Relaxed surfaces of LiTaBeO4 (Pnma)

Miller indices refer to the conventional cell with roughly a = 9.9 Å, b = 5.8 Å, c = 4.7 Å. A slab's termination, or an adsorbate's site, needn't be the most stable one. Unless it was free, the lattice is the bulk crystal's, which may come from another functional.

A (121) slab (20 Be, 20 Li, 80 O and 20 Ta atoms), relaxed in r2SCAN:
140
Lattice="10.9884 0 0 4.002 10.3316 0 0 0 27.3007" pbc="T T F"
O 2.807 3.165 7.033
Li 3.399 1.424 7.302
O 11.096 3.073 7.818
O 10.811 0.392 7.937
O 7.735 9.877 7.999
Ta 1.717 3.847 8.283
O 12.2 5.704 8.341
O 13.903 7.832 8.294
O 5.594 7.936 8.262
Be 10.503 1.849 8.49
O 8.01 6.911 8.541
Be 12.494 7.207 8.455
O 6.203 4.825 8.704
Be 7.648 5.426 8.681
Li 4.367 6.257 8.705
O 4.885 1.755 8.833
O 11.275 8.131 8.838
Ta 4.161 9.141 8.781
Be 4.719 0.228 8.942
Li 10.001 6.296 8.875
O 8.862 4.57 9.086
Li 7.915 1.168 9.204
Ta 7.219 8.473 9.222
O 3.589 4.457 9.333
Ta 5.271 3.462 9.572
O 9.526 1.971 9.691
O 1.712 2.648 9.864
O 5.821 9.715 10.014
O 8.939 9.516 10.095
O 7.007 2.683 10.204
O 14.433 9.388 10.527
Ta 10.782 8.6 10.576
O 7.424 0.095 10.654
Ta 8.801 3.568 10.661
O 9.791 6.952 10.827
Be 3.455 5.039 10.882
O 4.045 6.543 10.897
O 7.173 7.593 11.117
O 12.416 7.551 11.158
Li 9.465 0.6 11.35
Be 4.889 9.996 11.271
Be 7.01 1.452 11.411
O 4.894 3.995 11.404
Li 11.493 5.828 11.449
Li 4.182 0.417 11.485
Li 5.894 5.864 11.465
O 10.524 3.846 11.601
O 2.148 4.643 11.643
O 7.926 5.045 11.564
Be 8.446 6.575 11.552
Ta 1.35 2.811 11.692
O 0.529 1.087 11.837
Ta 3.106 7.915 11.942
O 5.638 1.48 12.149
O 8.317 2.086 12.238
O 3.02 2.097 12.477
O 4.985 8.854 12.452
O 10.68 8.786 12.742
O 13.352 9.482 12.836
O 7.506 9.868 12.999
Ta 6.695 8.122 13.089
Ta 4.787 2.892 13.214
O 8.482 7.073 13.207
Be 10.491 4.33 13.265
O 10.948 5.857 13.346
O 5.819 6.396 13.291
O 3.168 6.922 13.599
Be 12.001 9.451 13.599
Li 0 0 13.65
Li 5.494 0 13.65
Be 2.989 0.88 13.701
O 11.823 3.41 13.701
Li 2.001 5.166 13.65
Li 7.495 5.166 13.65
O 9.172 3.936 14.01
O 4.043 4.475 13.954
Be 4.499 6.001 14.036
O 6.508 3.259 14.094
Ta 10.204 7.44 14.086
Ta 8.295 2.21 14.211
O 7.484 0.463 14.301
O 1.638 0.849 14.465
O 4.31 1.546 14.559
O 10.005 1.477 14.849
O 11.97 8.235 14.823
O 6.673 8.246 15.062
O 9.353 8.852 15.152
Ta 11.884 2.416 15.359
O 14.462 9.245 15.464
Ta 13.641 7.521 15.609
Be 6.544 3.757 15.748
O 7.064 5.287 15.737
O 12.843 5.688 15.657
O 4.466 6.485 15.7
Li 9.096 4.468 15.836
Li 10.808 9.915 15.815
Li 3.498 4.503 15.852
O 10.096 6.337 15.897
Be 7.98 8.879 15.889
Be 10.102 0.335 16.03
Li 5.525 9.731 15.951
O 2.574 2.78 16.143
O 7.817 2.738 16.184
O 10.945 3.789 16.404
Be 11.535 5.293 16.419
O 5.199 3.38 16.473
Ta 6.19 6.764 16.64
O 7.567 10.236 16.647
Ta 4.209 1.732 16.725
O 0.557 0.943 16.773
O 7.984 7.648 17.097
O 6.051 0.816 17.205
O 9.169 0.617 17.287
O 13.278 7.684 17.437
O 5.464 8.361 17.61
Ta 9.72 6.87 17.728
O 11.401 5.874 17.968
Ta 7.771 1.859 18.079
Li 7.075 9.164 18.097
O 6.128 5.761 18.215
Li 4.989 4.036 18.426
Be 10.272 10.103 18.359
Ta 10.829 1.191 18.52
O 3.715 2.201 18.463
O 10.106 8.577 18.468
Li 10.623 4.075 18.596
Be 7.342 4.906 18.62
O 8.788 5.507 18.597
Be 2.496 3.124 18.846
O 6.981 3.421 18.76
Be 4.488 8.483 18.811
O 9.396 2.396 19.039
O 1.087 2.499 19.007
O 2.79 4.627 18.959
Ta 13.273 6.485 19.018
O 7.255 0.455 19.302
O 4.179 9.939 19.364
O 3.895 7.259 19.482
Li 11.592 8.908 19.999
O 12.183 7.167 20.268

A (011) slab (12 Be, 12 Li, 48 O and 12 Ta atoms), relaxed in r2SCAN:
84
Lattice="7.4014 0 0 0 10.0384 0 0 0 25.784" pbc="T T F"
O 6.675 5.638 7.626
O 2.914 9.385 7.595
Li 1.089 5.09 7.674
O 4.334 6.926 8.083
O 0.634 8.099 8.073
Be 2.876 0.71 8.279
O 4.118 1.641 8.349
O 0.415 3.441 8.344
Be 6.482 4.296 8.341
Ta 6.381 7.331 8.518
Ta 2.714 7.793 8.51
O 1.943 6.022 9.08
O 1.695 1.069 9.228
O 5.659 8.957 9.216
O 5.359 3.986 9.309
Li 7.383 9.963 9.302
Li 3.735 5.15 9.359
Ta 4.672 2.253 9.977
Ta 0.986 2.732 9.985
O 6.878 6.668 10.211
O 3.164 8.383 10.229
O 6.671 1.755 10.33
O 2.958 3.243 10.353
Be 1.017 5.839 10.382
Be 4.705 9.221 10.432
O 4.253 0.621 10.921
O 0.581 4.396 10.887
Li 2.195 0.013 11.143
Li 5.909 4.983 11.139
O 3.829 5.632 11.285
O 0.138 9.423 11.277
Be 7.133 0.87 11.718
Be 3.442 4.133 11.72
O 1.449 6.78 11.73
O 5.139 8.277 11.774
O 1.219 1.699 11.928
O 4.915 3.31 11.955
Ta 3.425 7.316 12.116
Ta 7.126 7.734 12.098
O 6.361 6.102 12.818
O 2.658 8.946 12.821
Li 0.736 5.017 12.875
Li 4.424 10.036 12.909
O 6.201 1.083 12.966
O 2.503 3.926 12.964
Ta 1.736 2.297 13.668
Ta 5.436 2.715 13.686
O 0.246 8.329 13.829
O 3.942 6.718 13.856
O 0.021 3.258 14.01
O 3.711 1.761 14.054
Be 5.429 5.889 14.066
Be 1.718 9.152 14.064
O 1.332 0.613 14.499
O 5.023 4.403 14.507
Li 2.966 5.032 14.641
Li 6.653 10.003 14.645
O 0.907 5.64 14.863
O 4.579 9.415 14.897
Be 4.144 0.82 15.402
Be 0.455 4.202 15.352
O 2.203 8.262 15.431
O 5.891 6.775 15.454
O 5.684 1.649 15.573
O 1.996 3.364 15.555
Ta 0.489 7.272 15.807
Ta 4.174 7.751 15.799
Li 1.426 0.131 16.425
Li 5.178 4.944 16.482
O 7.203 9.005 16.475
O 6.903 3.938 16.568
O 3.465 6.088 16.556
O 3.218 1.003 16.704
Ta 6.181 2.312 17.266
Ta 2.446 2.773 17.274
O 1.042 6.661 17.435
O 4.745 8.461 17.44
Be 6.08 9.315 17.443
Be 2.285 5.729 17.505
O 0.827 1.907 17.701
O 4.527 3.08 17.711
Li 4.072 0.071 18.11
O 5.887 0.618 18.158
O 2.247 4.366 18.189

A (010) slab (8 Be, 8 Li, 32 O and 8 Ta atoms), relaxed in r2SCAN:
56
Lattice="4.6891 0 0 0 10.0384 0 0 0 26.353" pbc="T T F"
Li 2.018 4.92 7.464
O 0.971 3.298 7.597
O 1.576 8.108 7.629
Be 2.473 9.299 8.034
O 2.126 0.753 8.136
O 3.292 3.938 8.617
O 0.648 5.675 8.592
O 3.811 8.864 8.616
Be 0.136 4.178 8.667
Ta 2.117 2.463 8.825
Ta 0.382 7.548 8.932
O 0.87 3.317 10.091
O 1.244 8.448 10.338
Li 2.424 5.098 10.377
Li 4.526 9.986 10.382
O 3.217 1.83 10.498
O 3.684 6.817 10.486
Be 2.5 0.901 11.716
O 0.944 1.095 11.653
Ta 4.529 2.711 11.73
O 3.794 4.467 11.716
Be 4.465 5.937 11.702
O 1.337 6.105 11.674
Ta 2.451 7.74 11.74
O 3.209 9.499 11.742
O 3.24 1.777 12.991
O 3.738 6.782 12.984
Li 2.313 5.047 13.184
Li 4.658 10.01 13.169
O 0.896 3.242 13.362
O 1.393 8.276 13.369
O 1.45 0.552 14.637
Ta 2.185 2.308 14.623
Be 0.155 4.118 14.637
O 0.865 5.559 14.611
Ta 0.106 7.317 14.613
O 3.289 3.924 14.7
O 3.681 8.953 14.679
Be 2.121 9.12 14.651
O 0.873 3.189 15.855
O 1.339 8.24 15.867
Li 2.182 5.072 15.971
O 3.588 6.609 16.015
Li 0.079 9.96 15.976
O 3.215 1.702 16.262
Ta 2.726 7.51 17.421
Ta 4.461 2.556 17.528
Be 2.481 0.841 17.686
O 0.948 1.082 17.736
O 1.467 6.194 17.737
O 2.993 9.383 17.761
O 4.471 4.266 18.217
Be 0.129 5.759 18.319
O 3.92 6.95 18.724
O 3.316 1.721 18.756
Li 4.362 0.1 18.889
